Relaxed crystal structures

Hg3IrO6 (R-3c), relaxed in r2SCAN:
{"group": "R-3c", "cell": {"a": 9.513, "c": 11.909}, "sites": [["Hg", "18e", 0.3286, 0, 0.25], ["Ir", "6b", 0, 0, 0], ["O", "36f", 0.1929, 0.0859, 0.0911]]}

Cd3RhO6 (R-3), relaxed in r2SCAN:
{"group": "R-3", "cell": {"a": 9.156, "c": 10.89}, "sites": [["Cd", "18f", 0.04, 0.2668, 0.2099], ["Rh", "3a", 0, 0, 0], ["Rh", "3b", 0, 0, 0.5], ["O", "18f", 0.0239, 0.1787, 0.8923], ["O", "18f", 0.023, 0.1897, 0.4052]]}

Cd3IrO6 (Ia-3), relaxed in HSE06:
{"group": "Ia-3", "cell": {"a": 10.19}, "sites": [["Ir", "8b", 0.25, 0.25, 0.25], ["Cd", "24d", 0.9661, 0, 0.25], ["O", "48e", 0.3706, 0.1767, 0.3753]]}

In3MoO6 (Ia-3), relaxed in r2SCAN:
{"group": "Ia-3", "cell": {"a": 10.103}, "sites": [["Mo", "8b", 0.25, 0.25, 0.25], ["In", "24d", 0.9686, 0, 0.25], ["O", "48e", 0.388, 0.1547, 0.379]]}

Cd3IrO6 (R-3c), relaxed in r2SCAN:
{"group": "R-3c", "cell": {"a": 9.244, "c": 11.486}, "sites": [["Cd", "18e", 0.287, 0, 0.25], ["Ir", "6b", 0, 0, 0], ["O", "36f", 0.1976, 0.0688, 0.0916]]}
